Relaxed crystal structures

LiSi2N3 (Cmc21), relaxed in r2SCAN:
{"group": "Cmc2_1", "cell": {"a": 9.206, "b": 5.286, "c": 4.778}, "sites": [["Li", "4a", 0, 0.159, 0], ["Si", "8b", 0.1658, 0.3366, 0.4875], ["N", "4a", 0, 0.2255, 0.5666], ["N", "8b", 0.1981, 0.3606, 0.126]]}

LiSiON (Pca21), relaxed in r2SCAN:
{"group": "Pca2_1", "cell": {"a": 5.186, "b": 6.348, "c": 4.747}, "sites": [["Li", "4a", 0.0979, 0.1132, 0], ["Si", "4a", 0.0809, 0.6207, 0.0132], ["O", "4a", 0.0397, 0.1555, 0.5942], ["N", "4a", 0.1088, 0.5855, 0.6493]]}

Na2SiO3 (Cmc21), relaxed in r2SCAN:
{"group": "Cmc2_1", "cell": {"a": 10.514, "b": 6.064, "c": 4.795}, "sites": [["Na", "8b", 0.1654, 0.1616, 0], ["Si", "4a", 0, 0.3418, 0.4611], ["O", "4a", 0, 0.4138, 0.1223], ["O", "8b", 0.1299, 0.2116, 0.5179]]}

Rb2SiS3 (C2/m), relaxed in r2SCAN:
{"group": "C2/m", "cell": {"a": 13.34, "b": 6.897, "c": 9.615, "beta": 125.44}, "sites": [["Rb", "4i", 0.0807, 0, 0.362], ["Rb", "4i", 0.3051, 0, 0.1875], ["Si", "4i", 0.3847, 0, 0.822], ["S", "4g", 0, 0.2654, 0], ["S", "4i", 0.2126, 0, 0.7781], ["S", "4i", 0.3882, 0, 0.6092]]}

NaCaSiO3(OH) (P21), relaxed in r2SCAN:
{"group": "P2_1", "cell": {"a": 5.4, "b": 7.033, "c": 5.453, "beta": 116.46}, "sites": [["Na", "2a", 0.1376, 0, 0.2572], ["Ca", "2a", 0.504, 0.2516, -0.007], ["H", "2a", 0.4603, 0.268, 0.4639], ["Si", "2a", 0.1566, 0.5116, 0.3737], ["O", "2a", 0.1755, 0.0024, 0.802], ["O", "2a", 0.2651, 0.5047, 0.7032], ["O", "2a", 0.2885, 0.6928, 0.2884], ["O", "2a", 0.2888, 0.315, 0.2948]]}
